Relaxed structures: Fm-3m Al(111) on R-3m Sb(0001)

7 cells of Al(111) on 3 of Sb(0001), with [2-31] along [10-10]; the film is strained by +0.8% and +0.8% in the plane and −0.4% along its normal. The learned potential PET-MAD placed the film on the substrate, for up to three pairs of terminations. DFT then relaxed up to 6 Å on each side of the interface, with the rest of the substrate held and the rest of the film rigid, and the same atoms of each slab alone.

The strained slab of Fm-3m Al(111) alone (Al42), relaxed in r2SCAN+rVV10:
42
Lattice="0 7.4992 0 -6.4945 -3.7496 0 0 0 25.6" pbc="T T F"
Al -4.316 -2.479 7.022
Al -6.172 -0.337 7.023
Al -3.389 0.199 7.023
Al -0.605 0.735 7.023
Al -5.244 2.341 7.022
Al -2.461 2.877 7.023
Al -1.533 5.556 7.022
Al -5.881 -1.955 9.345
Al -3.098 -1.419 9.345
Al -4.953 0.723 9.345
Al -2.17 1.259 9.345
Al -4.025 3.402 9.345
Al -1.242 3.937 9.345
Al -0.314 6.616 9.345
Al -4.644 -0.889 11.657
Al -1.86 -0.353 11.657
Al -3.716 1.789 11.657
Al -0.933 2.325 11.657
Al -5.572 3.932 11.657
Al -2.788 4.468 11.657
Al -0.005 5.003 11.657
Al -4.334 -2.496 13.943
Al -6.19 -0.353 13.943
Al -3.407 0.182 13.943
Al -0.623 0.718 13.943
Al -5.262 2.325 13.943
Al -2.479 2.861 13.943
Al -1.551 5.539 13.943
Al -5.879 -1.962 16.226
Al -3.095 -1.427 16.226
Al -4.951 0.716 16.226
Al -2.167 1.252 16.226
Al -4.023 3.394 16.226
Al -1.24 3.93 16.226
Al -0.312 6.608 16.226
Al -4.637 -0.888 18.533
Al -1.854 -0.353 18.533
Al -6.493 1.254 18.533
Al -3.71 1.79 18.533
Al -0.926 2.326 18.533
Al -5.565 3.933 18.533
Al -2.782 4.468 18.533
